Relaxed structures from a DFT study of Al(CH3)2Cl adsorbed on Al/Sc-terminated Al3Sc(111)

They can include metastable forms and reference structures, such as a clean host or a free molecule. Learned potentials proposed many of the starting structures, and made any amorphous part.

A slab (Al49C2ClH6Sc16), relaxed in rev-vdW-DF2 with the first 32 atoms held:
74
Lattice="11.5808 0 0 -5.7904 10.0292 0 0 0 25" pbc="T T F"
Sc 0 0 6
Al 2.895 0 6
Sc 5.79 0 6
Al 8.686 0 6
Al -1.448 2.507 6
Al 1.448 2.507 6
Al 4.343 2.507 6
Al 7.238 2.507 6
Sc -2.895 5.015 6
Al 0 5.015 6
Sc 2.895 5.015 6
Al 5.79 5.015 6
Al -4.343 7.522 6
Al -1.448 7.522 6
Al 1.448 7.522 6
Al 4.343 7.522 6
Al 1.448 0.836 8.364
Al 4.343 0.836 8.364
Al 7.238 0.836 8.364
Al 10.133 0.836 8.364
Sc 0 3.343 8.364
Al 2.895 3.343 8.364
Sc 5.79 3.343 8.364
Al 8.686 3.343 8.364
Al -1.448 5.85 8.364
Al 1.448 5.85 8.364
Al 4.343 5.85 8.364
Al 7.238 5.85 8.364
Sc -2.895 8.358 8.364
Al 0 8.358 8.364
Sc 2.895 8.358 8.364
Al 5.79 8.358 8.364
Sc 2.894 1.678 10.716
Sc 8.683 1.682 10.714
Sc -0.002 6.679 10.701
Sc 5.786 6.693 10.718
Al -0.002 1.713 10.77
Al 5.788 1.684 10.797
Al -1.426 4.17 10.76
Al 1.417 4.166 10.764
Al 4.367 4.172 10.76
Al 7.203 4.168 10.768
Al -2.901 6.721 10.756
Al 2.896 6.718 10.756
Al -4.32 9.182 10.767
Al -1.457 9.183 10.808
Al 1.448 9.188 10.804
Al 4.305 9.181 10.775
Sc -2.89 5.03 13.048
Sc -0.004 0.007 13.06
Sc 2.887 5.032 13.052
Al 4.354 2.594 13.179
Al 7.234 2.578 13.199
Al -0.009 4.997 13.21
Al -4.318 7.545 13.237
Al -1.45 7.52 13.228
Al 1.449 7.536 13.222
Al 4.319 7.537 13.247
Al -2.946 9.998 13.178
Al 2.924 10.005 13.186
Sc 5.786 0.025 13.265
Al -1.433 2.54 13.258
Al 1.434 2.529 13.268
Al 5.784 5.015 13.256
Al 0.017 8.006 15.75
Cl 5.761 0.27 15.804
H -2.571 7.847 16.204
H 2.601 7.952 16.229
H -1.783 6.266 16.447
H 1.88 6.338 16.458
C -1.66 7.354 16.576
C 1.71 7.419 16.591
H -1.588 7.551 17.661
H 1.617 7.607 17.675

A slab (Al49C2ClH6Sc16), relaxed in rev-vdW-DF2 with the first 32 atoms held:
74
Lattice="11.5808 0 0 -5.7904 10.0292 0 0 0 25" pbc="T T F"
Sc 0 0 6
Al 2.895 0 6
Sc 5.79 0 6
Al 8.686 0 6
Al -1.448 2.507 6
Al 1.448 2.507 6
Al 4.343 2.507 6
Al 7.238 2.507 6
Sc -2.895 5.015 6
Al 0 5.015 6
Sc 2.895 5.015 6
Al 5.79 5.015 6
Al -4.343 7.522 6
Al -1.448 7.522 6
Al 1.448 7.522 6
Al 4.343 7.522 6
Al 1.448 0.836 8.364
Al 4.343 0.836 8.364
Al 7.238 0.836 8.364
Al 10.133 0.836 8.364
Sc 0 3.343 8.364
Al 2.895 3.343 8.364
Sc 5.79 3.343 8.364
Al 8.686 3.343 8.364
Al -1.448 5.85 8.364
Al 1.448 5.85 8.364
Al 4.343 5.85 8.364
Al 7.238 5.85 8.364
Sc -2.895 8.358 8.364
Al 0 8.358 8.364
Sc 2.895 8.358 8.364
Al 5.79 8.358 8.364
Sc 2.893 1.679 10.716
Sc 8.682 1.681 10.715
Sc -0.002 6.679 10.703
Sc 5.786 6.693 10.718
Al -0.003 1.713 10.771
Al 5.788 1.684 10.797
Al -1.426 4.17 10.761
Al 1.417 4.166 10.764
Al 4.366 4.173 10.76
Al 7.202 4.168 10.768
Al -2.902 6.721 10.756
Al 2.895 6.719 10.757
Al -4.321 9.183 10.767
Al -1.457 9.183 10.809
Al 1.447 9.189 10.803
Al 4.304 9.181 10.775
Sc -2.892 5.03 13.049
Sc 11.575 0.007 13.06
Sc 2.886 5.033 13.051
Al 4.353 2.594 13.179
Al 7.233 2.579 13.198
Al -0.011 4.998 13.212
Al -4.319 7.545 13.238
Al -1.452 7.522 13.229
Al 1.448 7.536 13.223
Al 4.317 7.538 13.249
Al -2.947 10 13.177
Al 2.923 10.003 13.186
Sc 5.786 0.025 13.264
Al -1.434 2.54 13.259
Al 1.433 2.53 13.268
Al 5.783 5.016 13.257
Cl 5.779 0.273 15.804
Al -0.052 8.011 15.752
H 2.534 7.859 16.212
H -2.638 7.96 16.223
H 1.755 6.272 16.439
H -1.916 6.35 16.478
C -1.747 7.433 16.596
C 1.625 7.358 16.576
H 1.547 7.545 17.662
H -1.661 7.637 17.678

A slab (Al49C2ClH6Sc16), relaxed in rev-vdW-DF2 with the first 32 atoms held:
74
Lattice="11.5808 0 0 -5.7904 10.0292 0 0 0 25" pbc="T T F"
Sc 0 0 6
Al 2.895 0 6
Sc 5.79 0 6
Al 8.686 0 6
Al -1.448 2.507 6
Al 1.448 2.507 6
Al 4.343 2.507 6
Al 7.238 2.507 6
Sc -2.895 5.015 6
Al 0 5.015 6
Sc 2.895 5.015 6
Al 5.79 5.015 6
Al -4.343 7.522 6
Al -1.448 7.522 6
Al 1.448 7.522 6
Al 4.343 7.522 6
Al 1.448 0.836 8.364
Al 4.343 0.836 8.364
Al 7.238 0.836 8.364
Al 10.133 0.836 8.364
Sc 0 3.343 8.364
Al 2.895 3.343 8.364
Sc 5.79 3.343 8.364
Al 8.686 3.343 8.364
Al -1.448 5.85 8.364
Al 1.448 5.85 8.364
Al 4.343 5.85 8.364
Al 7.238 5.85 8.364
Sc -2.895 8.358 8.364
Al 0 8.358 8.364
Sc 2.895 8.358 8.364
Al 5.79 8.358 8.364
Al -0.004 1.691 10.749
Sc 2.887 1.689 10.721
Sc 8.676 1.654 10.694
Al 1.45 4.164 10.727
Sc 5.776 6.684 10.708
Al 5.785 1.689 10.783
Al -1.423 4.155 10.809
Al 4.384 4.16 10.758
Al 7.225 4.166 10.79
Al -2.92 6.691 10.759
Sc -0.013 6.669 10.752
Al 2.885 6.713 10.764
Al -4.318 9.172 10.755
Al -1.476 9.2 10.78
Al 1.447 9.175 10.782
Al 4.296 9.161 10.764
Sc 2.925 5.012 13.039
Sc 5.794 10.012 13.044
Al 10.149 2.425 13.137
Al -1.469 7.61 13.065
Sc 5.786 0.013 13.195
Al 2.846 0.092 13.21
Al 1.41 2.541 13.226
Al 7.232 2.545 13.181
Al 4.379 2.557 13.213
Sc -2.853 5.021 13.189
Al 0.108 4.976 13.225
Al 5.797 5.001 13.246
Al -4.329 7.546 13.185
Al 1.498 7.508 13.229
Al 2.923 9.972 13.204
Al 4.342 7.52 13.26
Cl -1.311 5.203 15.187
H 6.679 0.487 15.294
Al -1.593 9.124 15.327
C 5.881 0.024 15.915
H -3.566 7.875 16.452
H 0.62 9.316 16.543
H 5.53 0.842 16.567
C -2.675 8.414 16.804
H -2.075 7.722 17.416
H -3.01 9.237 17.457

A slab (Al49C2ClH6Sc16), relaxed in rev-vdW-DF2 with the first 32 atoms held:
74
Lattice="11.5808 0 0 -5.7904 10.0292 0 0 0 25" pbc="T T F"
Sc 0 0 6
Al 2.895 0 6
Sc 5.79 0 6
Al 8.686 0 6
Al -1.448 2.507 6
Al 1.448 2.507 6
Al 4.343 2.507 6
Al 7.238 2.507 6
Sc -2.895 5.015 6
Al 0 5.015 6
Sc 2.895 5.015 6
Al 5.79 5.015 6
Al -4.343 7.522 6
Al -1.448 7.522 6
Al 1.448 7.522 6
Al 4.343 7.522 6
Al 1.448 0.836 8.364
Al 4.343 0.836 8.364
Al 7.238 0.836 8.364
Al 10.133 0.836 8.364
Sc 0 3.343 8.364
Al 2.895 3.343 8.364
Sc 5.79 3.343 8.364
Al 8.686 3.343 8.364
Al -1.448 5.85 8.364
Al 1.448 5.85 8.364
Al 4.343 5.85 8.364
Al 7.238 5.85 8.364
Sc -2.895 8.358 8.364
Al 0 8.358 8.364
Sc 2.895 8.358 8.364
Al 5.79 8.358 8.364
Sc 2.896 1.671 10.717
Sc 8.683 1.672 10.717
Sc -0.012 6.692 10.704
Sc 5.79 6.684 10.718
Al -0.001 1.707 10.771
Al 5.79 1.709 10.767
Al -1.43 4.165 10.753
Al 1.428 4.179 10.812
Al 4.343 4.177 10.79
Al 7.205 4.159 10.768
Al -2.897 6.718 10.764
Al 2.885 6.701 10.807
Al -4.317 9.177 10.762
Al -1.477 9.178 10.764
Al 1.468 9.183 10.753
Al 4.308 9.174 10.771
Sc -2.88 5.013 13.052
Sc -5.788 10.025 13.058
Sc 0.008 10.015 13.051
Al -1.42 2.53 13.234
Al 1.404 2.477 13.194
Al 4.414 2.485 13.183
Al 0 5.005 13.225
Al 5.846 4.961 13.182
Al -1.461 7.526 13.223
Al 1.453 7.526 13.221
Al 4.339 7.573 13.194
Al 2.888 9.992 13.237
Al 7.243 2.503 13.274
Sc 2.913 5.003 13.262
Al -4.317 7.532 13.256
Al -2.892 9.998 13.254
Al 1.092 5.925 15.749
Cl 3.145 4.902 15.801
H -0.155 3.667 16.238
H 2.163 8.293 16.194
H 0.393 8.346 16.399
H -1.236 5.057 16.509
C -0.199 4.7 16.615
C 1.291 7.725 16.551
H 1.408 7.578 17.641
H 0.034 4.678 17.695

A slab (Al49C2ClH6Sc16), relaxed in rev-vdW-DF2 with the first 32 atoms held:
74
Lattice="11.5808 0 0 -5.7904 10.0292 0 0 0 25" pbc="T T F"
Sc 0 0 6
Al 2.895 0 6
Sc 5.79 0 6
Al 8.686 0 6
Al -1.448 2.507 6
Al 1.448 2.507 6
Al 4.343 2.507 6
Al 7.238 2.507 6
Sc -2.895 5.015 6
Al 0 5.015 6
Sc 2.895 5.015 6
Al 5.79 5.015 6
Al -4.343 7.522 6
Al -1.448 7.522 6
Al 1.448 7.522 6
Al 4.343 7.522 6
Al 1.448 0.836 8.364
Al 4.343 0.836 8.364
Al 7.238 0.836 8.364
Al 10.133 0.836 8.364
Sc 0 3.343 8.364
Al 2.895 3.343 8.364
Sc 5.79 3.343 8.364
Al 8.686 3.343 8.364
Al -1.448 5.85 8.364
Al 1.448 5.85 8.364
Al 4.343 5.85 8.364
Al 7.238 5.85 8.364
Sc -2.895 8.358 8.364
Al 0 8.358 8.364
Sc 2.895 8.358 8.364
Al 5.79 8.358 8.364
Sc 2.9 1.666 10.705
Sc 8.67 1.661 10.725
Sc 5.808 6.695 10.691
Al 1.453 9.21 10.726
Al 4.328 9.188 10.747
Al 0.004 1.712 10.759
Al 5.78 1.727 10.762
Al -1.446 4.158 10.781
Al 1.455 4.161 10.756
Al 4.355 4.183 10.786
Al 7.221 4.176 10.787
Al -2.885 6.706 10.79
Sc 0.018 6.69 10.752
Al 2.902 6.727 10.815
Al -4.299 9.179 10.758
Al -1.473 9.175 10.765
Sc 0.011 0.014 13.041
Sc 5.774 0.033 13.036
Al -0.071 4.96 13.063
Al 10.069 2.423 13.224
Al 1.429 2.507 13.192
Al 4.339 2.533 13.243
Al 7.176 2.516 13.218
Al 5.746 4.992 13.178
Sc 8.674 5.007 13.202
Sc 2.863 5.051 13.188
Al -4.314 7.588 13.198
Al -1.458 7.577 13.238
Al 1.406 7.639 13.233
Al 4.427 7.577 13.152
Al -2.904 10.027 13.246
Al 2.879 9.976 13.229
Cl 1.945 6.312 15.188
Al -1.298 4.107 15.326
H 7.79 5.491 15.298
C 8.612 5.064 15.912
H 0.792 3.073 16.453
H -2.613 5.905 16.531
H 8.112 4.338 16.576
C -0.133 3.551 16.806
H 0.145 4.426 17.416
H -0.659 2.838 17.461
